Relaxed surfaces of CuSb (Pmma)

Miller indices refer to the conventional cell with roughly a = 5.0 Å, b = 4.1 Å, c = 7.7 Å. A slab's termination, or an adsorbate's site, needn't be the most stable one. Unless it was free, the lattice is the bulk crystal's, which may come from another functional.

A (001) slab (8 Cu and 8 Sb atoms), relaxed in r2SCAN:
16
Lattice="4.1996 0 0 0 4.9767 0 0 0 27.1563" pbc="T T F"
Sb 0 3.733 7.166
Sb 2.1 1.244 7.569
Cu 2.1 3.733 8.911
Cu 0 0.002 9.54
Cu 0 2.486 9.54
Cu 2.1 1.244 10.185
Sb 2.1 3.733 11.532
Sb 0 1.244 11.929
Sb 0 3.733 15.227
Sb 2.1 1.244 15.624
Cu 2.1 3.733 16.971
Cu 0 2.49 17.617
Cu 0 4.975 17.617
Cu 2.1 1.244 18.246
Sb 2.1 3.733 19.587
Sb 0 1.244 19.99
